Relaxed structures: amorphous Mg45Fe36Zr19

A learned potential made each cell by melting and quenching, and DFT then relaxed it at 0 K.

A cell of the glass, with its volume free (36 Fe, 45 Mg and 19 Zr atoms), relaxed in r2SCAN:
100
Lattice="12.3278 0 0 0 12.3278 0 0 0 12.3278" pbc="T T T"
Mg 11.896 6.552 0.027
Mg 3.979 2.291 0.23
Mg 10.86 3.738 0.155
Fe 6.238 3.985 0.161
Mg 10.295 10.998 0.324
Fe 8.979 8.541 0.609
Fe 5.363 6.029 0.78
Zr 2.619 6.685 0.867
Fe 8.425 3.101 1.068
Zr 5.241 12.082 1.24
Mg 1.516 3.523 1.339
Mg 3.407 9.581 1.395
Fe 7.435 10.208 1.407
Mg 1.958 0.286 1.504
Mg 11.351 1.195 1.73
Mg 12.172 8.788 1.895
Fe 6.08 2.351 2.034
Fe 4.275 4.362 1.951
Zr 8.275 0.58 2.115
Mg 10.02 6.614 2.443
Mg 7.037 4.808 2.654
Mg 7.424 7.642 2.67
Mg 0.413 5.72 3.029
Zr 9.404 9.918 3.149
Mg 4.581 6.857 3.244
Mg 10.072 3.531 3.269
Fe 6 0.184 3.506
Mg 0.139 11.232 3.64
Mg 3.95 2.133 3.681
Mg 5.79 9.719 3.772
Mg 3.338 11.413 3.833
Mg 2.121 8.283 3.949
Mg 0.688 2.255 4.109
Mg 10.236 0.746 4.476
Mg 7.218 2.38 4.585
Mg 11.242 7.933 4.777
Mg 2.529 4.834 5.017
Mg 5.515 4.801 5.162
Zr 8.724 5.652 5.222
Fe 6.561 7.227 5.17
Zr 7.765 11.6 5.22
Fe 8.496 8.571 5.457
Fe 5.232 0.374 5.689
Mg 11.633 4.645 5.693
Mg 10.532 10.472 6.033
Mg 2.394 0.677 6.074
Mg 1.28 10.114 6.175
Fe 9.358 2.639 6.338
Fe 6.509 9.242 6.43
Mg 4.118 10.393 6.523
Zr 4.255 7.353 6.57
Mg 1.001 7.098 6.706
Mg 11.647 0.76 6.938
Mg 4.332 2.858 6.939
Fe 7.348 3.979 7.006
Fe 6.811 1.544 7.204
Fe 9.006 0.429 7.332
Fe 6.546 11.439 7.341
Mg 1.135 2.949 7.517
Fe 9.691 4.649 7.555
Zr 7.191 6.937 7.735
Zr 10.301 7.182 7.778
Fe 5.347 5.23 8.02
Zr 8.605 9.801 8.226
Mg 4.447 0.224 8.413
Fe 12.025 5.123 8.353
Zr 2.72 5.358 8.466
Mg 11.93 9.658 8.511
Fe 8.529 2.52 8.587
Mg 1.326 12.052 8.811
Zr 2.563 8.76 8.867
Zr 5.707 9.545 9.203
Fe 8.242 5.02 9.327
Zr 10.825 2.819 9.433
Fe 0.216 7.085 9.526
Fe 4.655 7.032 9.576
Zr 7.435 0.159 9.659
Zr 6.018 3.08 9.681
Mg 2.892 2.236 9.807
Mg 10.417 11.96 9.763
Fe 10.523 5.55 10.175
Fe 8.055 7.523 10.158
Zr 0.867 4.478 10.644
Fe 6.391 5.742 10.64
Fe 2.27 6.818 10.705
Mg 10.43 8.495 10.668
Fe 5.223 0.617 10.9
Fe 8.497 3.284 10.98
Fe 8.105 9.837 11.004
Mg 3.07 11.395 11.113
Mg 3.921 4.819 11.216
Fe 3.753 8.699 11.169
Mg 0.335 1.23 11.409
Mg 1.001 9.209 11.463
Fe 5.632 10.635 11.536
Fe 9.442 1.326 11.898
Fe 6.826 1.73 12.137
Fe 7.675 11.871 12.102
Zr 6.19 8.213 12.2
Zr 8.477 5.823 12.257

A cell of the glass, with its volume free (36 Fe, 45 Mg and 19 Zr atoms), relaxed in r2SCAN:
100
Lattice="12.2721 0 0 0 12.2721 0 0 0 12.2721" pbc="T T T"
Fe 1.621 0.105 0.109
Zr 11.228 0.873 0.114
Mg 11.858 10.235 0.078
Zr 3.548 2.203 0.454
Mg 7.867 4.047 0.467
Fe 0.637 4.893 0.459
Mg 9.432 8.623 0.812
Fe 5.055 5.262 0.857
Fe 1.527 7.157 0.876
Zr 4.189 7.867 0.854
Fe 9.781 5.983 1.246
Fe 2.06 9.889 1.309
Mg 8.31 1.179 1.433
Zr 7.157 6.768 1.506
Mg 10.517 3.569 1.801
Mg 6.807 10.016 1.923
Mg 0.976 2.296 1.958
Zr 2.797 4.881 2.146
Fe 2.707 0.048 2.18
Fe 0.363 11.721 2.316
Mg 5.441 0.318 2.356
Zr 5.796 3.295 2.449
Mg 9.916 11.125 2.426
Mg 12.039 8.991 2.664
Fe 3.913 10.333 2.695
Mg 0.01 5.877 2.929
Fe 8.263 5.018 3.055
Mg 2.387 7.989 3.268
Fe 3.402 2.019 3.477
Mg 10.823 1.349 3.57
Fe 8.165 2.659 3.575
Mg 5.219 5.871 3.587
Mg 9.861 7.223 3.681
Mg 5.115 8.47 3.91
Fe 1.806 10.561 3.948
Fe 8.086 0.251 4.085
Fe 1.324 0.703 4.314
Fe 3.63 12.065 4.522
Mg 1.124 3.505 4.673
Fe 11.871 11.227 4.733
Mg 10.18 4.172 4.8
Mg 6.132 10.822 4.75
Mg 7.419 7.243 4.976
Mg 9.083 9.863 4.977
Mg 5.91 1.562 5.153
Mg 4.141 4 5.336
Mg 2.284 6.139 5.346
Fe 9.896 12.264 5.609
Mg 7.11 4.334 5.732
Mg 0.219 8.53 5.716
Fe 8.66 1.966 5.83
Mg 3.293 9.32 6.159
Mg 3.094 1.717 6.471
Fe 7.769 12.002 6.549
Zr 11.739 1.675 6.6
Mg 4.985 6.835 6.61
Mg 11.922 5.562 6.811
Mg 9.684 7.481 6.841
Mg 1.634 11.631 6.754
Mg 4.89 11.693 7.178
Mg 7.081 9.352 7.339
Zr 10.9 10.711 7.612
Mg 9.377 3.773 7.716
Fe 9.495 0.954 7.965
Zr 2.021 4.151 7.967
Mg 6.749 1.727 8.222
Zr 2.212 7.13 8.245
Fe 1.166 9.445 8.165
Fe 11.813 7.667 8.545
Fe 1.297 1.725 8.553
Zr 4.978 4.522 8.616
Mg 7.407 6.579 8.557
Fe 11.804 3.623 8.703
Fe 8.526 11.29 8.828
Fe 3.247 10.298 9.1
Fe 10.227 6.002 9.247
Fe 11.323 1.463 9.485
Mg 4.764 7.949 9.598
Zr 3.638 0.891 9.686
Fe 0.403 5.533 9.748
Zr 9.352 8.722 9.75
Mg 6.044 11.016 9.739
Zr 0.945 11.714 9.848
Fe 11.771 9.474 9.898
Mg 7.723 4.182 9.962
Fe 3.416 3.313 10.051
Fe 10.509 11.622 10.161
Mg 8.852 1.515 10.523
Zr 1.074 2.782 10.948
Zr 1.884 8.693 10.906
Fe 6.145 6.015 11.149
Mg 10.553 4.091 11.15
Zr 2.894 5.511 11.183
Fe 8.726 6.433 11.35
Fe 5.351 3.764 11.357
Mg 6.785 8.701 11.483
Mg 6.131 1.171 11.636
Zr 11.534 7.001 11.559
Mg 8.453 11.165 11.782
Zr 3.954 11.053 12.068

A cell of the glass, with its volume free (36 Fe, 45 Mg and 19 Zr atoms), relaxed in r2SCAN:
100
Lattice="12.3299 0 0 0 12.3299 0 0 0 12.3299" pbc="T T T"
Mg 10.936 3.489 0.188
Mg 7.85 4.315 0.317
Zr 11.255 0.403 0.414
Fe 6.742 1.813 0.369
Mg 7.611 7.576 0.499
Fe 6.177 10.36 0.489
Fe 8.726 11.859 0.486
Mg 2.16 12.077 0.51
Fe 0.173 10.279 0.738
Fe 4.831 0.127 0.829
Mg 4.424 3.13 0.962
Mg 1.419 2.542 1.263
Mg 0.458 7.604 1.313
Fe 3.87 10.132 1.305
Fe 8.982 1.975 1.373
Mg 5.203 5.973 1.36
Fe 3.176 7.835 1.721
Fe 6.95 0.134 1.978
Fe 5.51 8.531 2.193
Mg 2.512 5.23 2.359
Fe 1.667 9.723 2.431
Zr 7.882 9.957 2.392
Fe 10.71 10.54 2.362
Mg 10.012 7.72 2.49
Mg 9.304 4.724 2.788
Mg 11.203 2.624 2.964
Fe 5.335 10.994 3.009
Zr 7.07 2.446 3.088
Zr 0.375 12.195 3.197
Fe 2.977 11.507 3.258
Zr 9.405 0.254 3.364
Zr 4.164 1.331 3.444
Mg 12.142 5.611 3.354
Mg 7.154 6.694 3.394
Fe 1.963 7.59 3.833
Fe 12.018 9.106 3.823
Fe 3.77 9.309 3.838
Fe 4.397 7.052 3.852
Mg 4.891 4.334 3.959
Mg 1.416 2.991 4.384
Fe 6.892 12.079 4.408
Zr 6.222 9.239 5.032
Zr 9.284 10.017 4.963
Fe 1.982 0.429 5.11
Zr 1.713 10.119 5.336
Fe 11.663 11.022 5.343
Mg 9.354 6.935 5.383
Fe 5.794 1.896 5.509
Mg 7.793 4.094 5.484
Mg 10.806 4.432 5.702
Mg 11.424 1.458 5.803
Mg 2.703 5.331 5.754
Mg 4.466 11.586 5.762
Mg 0.196 7.218 5.856
Mg 8.354 1.268 6.198
Mg 6.189 6.384 6.259
Fe 4.968 3.919 6.489
Mg 3.655 8.122 6.462
Fe 7.289 11.15 6.624
Zr 3.279 2.027 6.659
Fe 10.616 8.878 6.658
Mg 0.802 0.059 7.567
Fe 9.694 3.078 7.68
Mg 0.489 3.575 7.651
Fe 8.708 5.424 7.674
Zr 8.244 8.648 7.684
Zr 10.157 11.43 7.707
Mg 0.332 9.327 8.025
Mg 5.933 0.765 8.06
Zr 6.724 3.774 8.308
Zr 10.68 6.798 8.425
Mg 1.656 6.521 8.456
Mg 5.608 9.902 8.689
Mg 4.877 6.718 8.847
Mg 3.412 4.076 8.945
Fe 7.98 11.105 8.904
Mg 3.256 11.881 8.876
Fe 8.475 1.312 8.986
Zr 11.101 1.578 9.548
Mg 2.853 9.048 9.548
Fe 10.161 9.401 9.568
Zr 9.376 4.057 9.917
Mg 7.778 6.71 9.988
Mg 1.6 1.755 10.403
Mg 0.269 4.691 10.436
Fe 7.046 2.593 10.469
Zr 0.227 11.033 10.463
Fe 9.718 11.66 10.488
Mg 4.488 1.709 10.675
Mg 0.192 7.999 10.74
Fe 7.917 9.585 10.707
Zr 6.794 12.182 10.907
Mg 5.524 4.819 11.001
Fe 4.194 10.909 11.287
Fe 9.032 1.652 11.407
Mg 2.738 6.235 11.596
Mg 4.973 8.291 11.629
Mg 10.284 6.363 11.939
Fe 2.213 9.314 12.175
Zr 10.18 9.509 12.223

A cell of the glass, with its volume free (36 Fe, 45 Mg and 19 Zr atoms), relaxed in r2SCAN:
100
Lattice="12.3116 0 0 0 12.3116 0 0 0 12.3116" pbc="T T T"
Mg 3.201 11.106 0.259
Mg 8.73 11.467 0.615
Mg 7.794 4.25 0.697
Fe 8.304 6.856 0.695
Fe 6.076 11.082 0.655
Fe 5.103 3.665 1.057
Fe 3.573 6.793 1.146
Fe 2.949 4.399 1.236
Fe 5.952 6.242 1.161
Fe 3.431 1.853 1.5
Zr 6.798 1.518 1.572
Mg 10.879 7.198 1.732
Mg 10.601 3.976 1.941
Zr 5.105 9.002 1.858
Mg 1.134 0.235 2.055
Mg 10.237 1.001 2.077
Mg 8.1 9.019 2.145
Mg 11.024 10.175 2.236
Mg 1.322 6.21 2.453
Mg 1.976 9.507 2.457
Fe 7.283 11.576 2.797
Mg 1.3 3.137 2.945
Fe 4.324 5.401 2.947
Zr 4.449 11.974 2.915
Fe 6.416 4.281 3.106
Zr 8.376 5.946 3.187
Fe 6.151 7.102 3.536
Zr 4.531 2.731 3.865
Zr 8.366 2.617 3.976
Zr 3.73 7.704 4.167
Fe 6.594 0.804 4.397
Mg 11.523 1.655 4.427
Mg 11.308 5.164 4.524
Mg 9.735 8.399 4.551
Mg 0.285 10.955 4.611
Mg 0.591 8.028 4.7
Zr 6.448 10.033 4.687
Zr 9.222 11.68 4.824
Mg 2.236 0.912 5.034
Mg 2.439 5.034 5.05
Fe 7.451 7.481 5.542
Zr 3.469 10.232 5.535
Zr 5.381 5.439 5.716
Fe 4.839 0.325 5.896
Mg 8.598 4.911 6.017
Mg 0.629 3.249 6.439
Fe 5.395 8.186 6.518
Fe 3.746 2.693 6.555
Fe 7.343 12.272 6.617
Mg 9.769 2.054 6.676
Zr 6.45 2.644 6.666
Fe 3.142 7.31 6.71
Fe 8.101 9.649 6.83
Mg 10.899 9.593 6.791
Mg 12.27 0.136 7.037
Mg 0.392 6.342 7.044
Fe 5.607 10.621 7.339
Mg 1.334 9.363 7.449
Fe 6.971 6.315 7.588
Mg 9.43 7.171 7.747
Fe 9.633 11.705 7.762
Zr 3.075 11.941 7.963
Zr 3.089 4.826 8.123
Fe 3.899 9.143 8.27
Fe 5.677 0.605 8.464
Fe 5.865 4.56 8.638
Fe 4.803 6.799 8.629
Mg 1.73 2.188 8.785
Fe 4.368 2.671 8.836
Fe 7.454 11.214 8.826
Mg 8.191 1.401 8.928
Mg 8.79 4.202 8.872
Zr 6.8 8.54 9.03
Fe 9.377 9.629 9.033
Mg 12.048 4.424 9.269
Mg 2.193 7.369 9.399
Mg 11.161 1.392 9.472
Mg 11.868 10.646 9.481
Mg 11.613 7.619 9.603
Fe 2.367 10.148 9.924
Fe 3.995 0.795 10.139
Zr 5.068 10.797 10.231
Fe 9.297 11.658 10.281
Mg 7.461 6.036 10.574
Zr 6.143 2.781 10.769
Mg 1.533 0.272 10.852
Fe 7.038 0.264 11.048
Fe 7.523 10.142 11.086
Zr 4.566 5.482 11.158
Mg 3.019 2.939 11.325
Mg 3.883 8.378 11.337
Mg 10.309 5.447 11.55
Zr 9.531 8.721 11.532
Mg 9.248 2.048 11.676
Mg 1.32 5.679 11.738
Fe 6.528 8.2 12.006
Mg 0.715 8.937 12.025
Mg 11.435 11.792 12.097
Mg 0.133 2.676 12.248
Fe 4.973 0.849 12.273

A cell of the glass, with its volume free (36 Fe, 45 Mg and 19 Zr atoms), relaxed in r2SCAN:
100
Lattice="12.3015 0 0 0 12.3015 0 0 0 12.3015" pbc="T T T"
Zr 5.598 6.984 0.139
Zr 7.791 12.056 0.173
Fe 6.857 9.527 0.356
Zr 4.172 12.168 0.393
Zr 6.224 2.432 0.504
Mg 2.652 2.716 0.553
Mg 10.237 5.759 0.845
Fe 4.353 9.567 0.832
Mg 1.694 10.056 1.424
Fe 7.318 5.088 1.474
Mg 0.756 6.171 1.739
Mg 12.034 3.272 1.837
Mg 4.53 4.592 1.848
Mg 10.3 0.8 1.928
Mg 11.184 8.591 1.854
Mg 1.257 0.695 2.107
Zr 8.18 7.561 2.088
Fe 6.055 11.402 2.1
Zr 3.375 7.354 2.222
Fe 5.861 8.898 2.494
Zr 8.501 10.471 2.682
Mg 9.28 3.629 2.878
Mg 7.545 1.128 3.113
Mg 4.263 1.236 3.217
Fe 5.912 6.522 3.154
Mg 2.128 3.857 3.443
Zr 4.037 10.354 3.574
Mg 11.576 10.995 3.58
Mg 6.361 3.733 3.871
Zr 1.073 8.594 4.107
Mg 11.629 5.582 4.156
Fe 1.795 11.344 4.179
Fe 2.151 6.341 4.52
Mg 8.251 5.787 4.601
Fe 4.29 7.86 4.639
Fe 4.307 5.411 4.665
Mg 11.669 2.222 4.831
Mg 10.206 8.311 4.756
Fe 1.905 1.414 4.863
Zr 6.981 8.697 4.867
Mg 9.492 12.227 5.112
Mg 6.408 11.8 5.411
Mg 4.015 2.871 5.669
Mg 8.814 2.83 5.798
Fe 0.464 12.13 5.862
Fe 5.827 6.685 6.017
Fe 2.156 9.665 6.153
Fe 4.681 9.693 6.153
Fe 0.599 7.106 6.329
Mg 1.484 4.192 6.395
Fe 12.08 9.834 6.358
Zr 3.353 12.078 6.362
Mg 10.797 4.987 6.924
Zr 3.271 7.111 6.938
Mg 6.35 4.193 6.976
Mg 9.024 9.984 7.047
Mg 8.337 6.736 7.259
Fe 1.418 1.314 7.545
Mg 10.89 0.252 7.644
Mg 10.988 7.808 7.912
Mg 7.598 0.989 7.972
Zr 6.142 8.697 8.02
Fe 1.187 11.113 7.989
Fe 5.425 11.358 8.133
Mg 4.691 1.753 8.173
Fe 1.251 8.565 8.33
Fe 3.447 9.858 8.296
Mg 3.887 4.576 8.771
Mg 11.633 2.896 8.908
Mg 8.681 3.609 8.928
Zr 0.948 5.899 8.869
Fe 3.183 0.031 9.42
Fe 8.816 8.287 9.42
Mg 6.469 5.963 9.491
Mg 11.222 10.166 9.465
Fe 0.527 0.378 9.708
Fe 6.175 3.153 9.795
Zr 7.898 10.797 9.774
Mg 1.956 2.676 9.937
Zr 3.595 7.543 9.886
Mg 10.127 5.917 10.018
Fe 5.903 0.389 10.215
Mg 10.125 0.632 10.428
Fe 6.894 8.36 10.573
Zr 1.874 10.183 10.599
Zr 4.987 10.153 10.615
Fe 7.739 1.772 10.751
Fe 4.274 1.891 10.87
Zr 0.268 7.705 11.316
Fe 4.986 4.319 11.404
Fe 7.482 4.493 11.446
Mg 12.279 4.419 11.456
Fe 1.89 0.422 11.607
Fe 8.179 6.797 11.716
Mg 2.645 5.547 11.817
Fe 12.264 1.668 11.882
Mg 9.46 9.202 11.908
Fe 2.802 8.2 12.094
Mg 9.607 2.97 12.179
Mg 11.699 11.261 12.28

A cell of the glass, with its volume free (36 Fe, 45 Mg and 19 Zr atoms), relaxed in r2SCAN:
100
Lattice="12.3028 0 0 0 12.3028 0 0 0 12.3028" pbc="T T T"
Zr 0.423 4.063 0.301
Fe 9.318 9.006 0.399
Zr 11.54 7.486 0.457
Mg 8.962 11.737 0.504
Mg 4.016 9.3 0.612
Zr 11.775 10.763 0.648
Mg 3.47 4.63 0.775
Fe 2.12 11.117 1.029
Mg 9.6 2.979 1.051
Zr 8.532 6.423 1.115
Fe 1.463 8.876 1.122
Mg 6.415 4.201 1.465
Fe 1.154 0.9 1.683
Mg 6.012 11.408 1.73
Mg 4.76 1.945 1.829
Fe 10.907 5.331 2.069
Mg 4.72 7.001 2.214
Fe 2.364 2.918 2.511
Fe 10.165 9.82 2.492
Mg 1.385 6.231 2.638
Mg 7.508 8.869 2.596
Mg 10.764 0.336 2.673
Mg 7.789 1.433 2.654
Fe 12.273 8.804 2.929
Mg 11.962 2.954 2.978
Fe 0.762 11.059 3.018
Mg 3.374 12.147 3.191
Fe 4.278 4.43 3.423
Mg 2.715 9.162 3.448
Zr 10.135 7.424 3.609
Mg 9.054 3.956 3.836
Mg 6.933 5.988 3.788
Fe 6.232 3.133 4.041
Fe 5.87 0.558 4.233
Mg 8.304 11.342 4.206
Mg 5.449 9.897 4.444
Mg 1.22 1.163 4.619
Fe 4.135 2.248 4.686
Mg 11.141 10.478 4.943
Mg 2.14 3.978 4.981
Zr 11.668 5.154 5.023
Mg 10.556 1.539 5.342
Mg 3.374 6.649 5.277
Mg 0.673 8.035 5.445
Fe 9.105 6.047 5.646
Fe 4.904 4.411 5.804
Mg 1.658 10.812 5.803
Zr 7.489 1.738 5.91
Fe 7.278 4.449 5.889
Mg 8.657 8.778 5.977
Mg 4.19 12.193 6.176
Mg 6.156 7.035 6.294
Fe 0.259 2.888 6.686
Fe 1.146 5.831 6.86
Mg 6.777 10.99 6.911
Mg 3.984 9.273 7.016
Zr 9.636 3.916 7.119
Fe 0.074 0.392 7.223
Fe 2.244 1.516 7.167
Mg 9.564 11.735 7.293
Mg 5.057 2.287 7.529
Zr 11.076 6.94 7.655
Fe 8.445 6.642 7.803
Zr 2.713 3.989 7.926
Mg 11.904 10.024 8.001
Fe 10.754 1.752 8.114
Fe 1.678 8.408 8.348
Fe 12.089 4.434 8.392
Zr 6.729 4.755 8.375
Mg 3.995 6.615 8.618
Fe 9.451 9.026 8.561
Mg 6.694 8.392 8.804
Zr 2.207 11.648 8.777
Mg 7.929 1.733 8.967
Fe 1.378 6.238 9.138
Mg 5.428 12.237 9.187
Fe 9.569 5.178 9.34
Fe 3.244 1.528 9.553
Zr 0.795 2.211 9.653
Fe 11.965 7.994 9.842
Mg 4.228 9.434 9.992
Mg 8.112 10.915 10
Zr 11.112 12.161 10.058
Zr 10.326 2.968 10.437
Fe 11.864 5.63 10.457
Zr 9.104 7.375 10.518
Zr 4.652 3.237 10.592
Fe 2.161 4.379 10.554
Fe 10.511 9.709 10.729
Zr 1.314 9.697 10.859
Mg 7.7 4.288 11.176
Mg 5.552 6.394 11.301
Fe 1.306 0.154 11.369
Mg 2.211 6.878 11.605
Zr 3.87 12.288 11.726
Mg 6.919 1.372 11.851
Fe 10.166 5.147 11.96
Mg 6.746 9.117 11.963
Fe 2.415 2.209 12.216
Fe 11.814 1.433 12.294
